Relaxed surfaces of SiO2 (R-3c)

Miller indices refer to the conventional cell with roughly a = 9.8 Å, c = 18.9 Å. A slab's termination, or an adsorbate's site, needn't be the most stable one. Unless it was free, the lattice is the bulk crystal's, which may come from another functional.

A (01-12) slab (64 O and 32 Si atoms), relaxed in r2SCAN:
96
Lattice="8.4586 0 0 0 9.4981 0 0 0 26.2457" pbc="T T F"
O 2.877 5.758 7.034
O 0.916 8.132 7.014
O 6.986 8.698 6.976
Si 8.319 0.054 7.572
O 7.163 1.487 7.697
O 2.639 3.308 7.747
O 5.138 3.609 7.674
Si 1.805 6.922 7.682
O 1.109 1.079 7.797
Si 3.717 4.526 7.854
Si 6.407 2.739 8.384
O 6.66 6.437 8.387
Si 6.54 8.026 8.356
Si 2.209 1.984 8.549
O 7.54 3.918 8.584
O 0.789 5.983 8.594
O 2.805 7.785 8.601
O 3.451 0.95 8.761
Si 7.786 5.437 9.015
O 5.225 8.569 9.054
O 4.051 5.369 9.206
O 7.956 8.725 9.175
Si 3.662 8.928 9.262
O 5.963 2.142 9.884
O 1.778 2.629 9.988
O 7.506 5.574 10.625
Si 4.16 5.411 10.802
O 3.191 8.794 10.807
Si 8.331 8.811 10.836
O 0.462 0.783 11.024
O 4.797 3.975 11.146
Si 0.963 2.303 11.332
Si 5.269 2.446 11.314
O 2.65 5.686 11.311
O 6.848 8.566 11.369
O 5.096 6.564 11.497
O 0.868 7.697 11.452
O 8.169 3.292 11.557
O 3.985 1.521 11.683
Si 7.71 4.773 12.014
Si 3.49 0.063 12.18
Si 1.656 6.506 12.269
Si 5.861 7.735 12.333
O 6.173 2.199 12.654
O 1.853 2.532 12.668
O 0.501 5.48 12.752
O 4.76 8.801 12.818
O 6.452 4.782 13.067
O 2.191 0.033 13.179
O 3.883 4.052 13.428
O 8.142 0.731 13.494
O 2.47 6.948 13.591
O 6.79 7.281 13.578
Si 2.782 2.986 13.912
Si 6.987 1.757 13.977
Si 5.153 4.812 14.066
Si 0.933 0.024 14.232
O 4.658 6.27 14.563
O 3.547 1.815 14.749
O 0.474 8.041 14.689
O 7.775 2.948 14.794
O 5.993 0.937 14.935
O 1.795 3.817 14.876
Si 7.68 7.052 14.914
Si 3.374 7.195 14.932
O 3.846 8.724 15.1
O 8.181 5.533 15.222
Si 4.483 0.662 15.444
O 5.452 4.045 15.439
Si 0.312 4.061 15.409
O 1.137 0.825 15.621
O 6.865 7.378 16.258
O 2.68 6.891 16.362
O 4.592 0.619 17.039
Si 4.98 4.179 16.984
O 0.687 3.975 17.071
Si 0.856 0.688 17.231
O 3.418 3.82 17.192
O 5.191 5.699 17.485
O 5.838 3.036 17.645
O 7.854 1.234 17.652
Si 6.434 6.733 17.696
O 1.103 8.667 17.662
O 1.983 1.688 17.858
Si 2.102 3.277 17.89
Si 2.236 7.488 17.862
O 7.534 5.828 18.449
Si 4.926 9.276 18.392
O 1.48 6.236 18.549
O 6.004 8.057 18.499
Si 6.838 2.173 18.564
O 3.505 8.358 18.571
Si 0.324 4.803 18.673
O 5.766 1.009 19.212
O 7.727 3.383 19.232
O 1.657 3.949 19.27

A (01-12) slab (64 O and 32 Si atoms), relaxed in r2SCAN with the first 42 atoms held:
96
Lattice="8.4586 0 0 0 9.4981 0 0 0 25.8306" pbc="T T F"
O 2.022 0.873 10.74
O 6.251 3.876 10.74
Si 7.385 0.692 10.848
Si 3.155 4.057 10.848
O 3.684 5.567 11.131
O 7.913 8.68 11.131
O 5.824 0.929 11.216
O 1.595 3.82 11.216
Si 4.064 7.126 11.351
Si 8.294 7.121 11.351
O 8.237 1.83 11.622
O 4.008 2.919 11.622
O 6.946 6.241 11.556
O 2.717 8.006 11.556
Si 2.344 0 12.066
Si 6.574 4.749 12.066
Si 4.841 1.681 12.264
Si 0.612 3.069 12.264
O 3.697 0.619 12.708
O 7.926 4.13 12.708
O 0.698 6.85 12.701
O 4.927 7.397 12.701
O 1.103 0 13.123
O 5.333 4.749 13.123
O 5.738 2.101 13.544
O 1.509 2.648 13.544
O 2.739 5.368 13.538
O 6.968 8.879 13.538
Si 1.595 6.43 13.982
Si 5.824 7.818 13.982
Si 8.321 0 14.18
Si 4.092 4.749 14.18
O 6.657 6.579 14.623
O 2.428 7.668 14.623
O 7.949 1.492 14.689
O 3.719 3.257 14.689
Si 2.372 2.377 14.894
Si 6.601 2.372 14.894
O 0.612 5.678 15.029
O 4.841 8.569 15.029
O 2.752 0.818 15.114
O 6.982 3.931 15.114
O 3.11 5.925 5.45
O 7.339 8.323 5.45
Si 2.572 5.644 6.926
Si 6.802 8.603 6.926
O 6.1 0.584 7.067
O 1.87 4.165 7.067
O 1.375 6.614 7.431
O 5.604 7.633 7.431
O 3.792 5.876 8.009
O 8.022 8.372 8.009
O 1.659 1.785 8.34
O 5.888 2.964 8.34
Si 5.756 1.347 8.436
Si 1.526 3.402 8.436
Si 5.128 6.593 8.533
Si 0.899 7.654 8.533
O 6.342 5.52 8.755
O 2.113 8.727 8.755
O 4.203 0.963 8.955
O 8.432 3.786 8.955
Si 2.579 0.723 9.145
Si 6.809 4.026 9.145
O 7.142 0.983 9.292
O 2.913 3.766 9.292
O 0.617 6.822 9.959
O 4.847 7.425 9.959
Si 7.527 5.42 15.378
Si 3.298 8.828 15.378
O 4.272 5.582 15.599
O 0.043 8.665 15.599
O 5.851 2.073 16.294
O 1.622 2.676 16.294
O 7.581 5.396 17.013
O 3.352 8.851 17.013
Si 3.927 5.411 17.178
Si 8.156 8.836 17.178
O 8.414 0.886 17.554
O 4.184 3.863 17.554
O 2.397 5.804 17.64
O 6.627 8.443 17.64
Si 1.151 1.979 17.685
Si 5.38 2.77 17.685
O 4.946 6.386 17.982
O 0.717 7.861 17.982
Si 3.663 0.328 18.288
Si 7.892 4.421 18.288
O 4.804 1.469 18.433
O 0.575 3.28 18.433
O 2.303 1.19 18.536
O 6.532 3.559 18.536
Si 1.317 6.522 18.641
Si 5.547 7.725 18.641
O 0.109 5.589 19.254
O 4.338 8.658 19.254
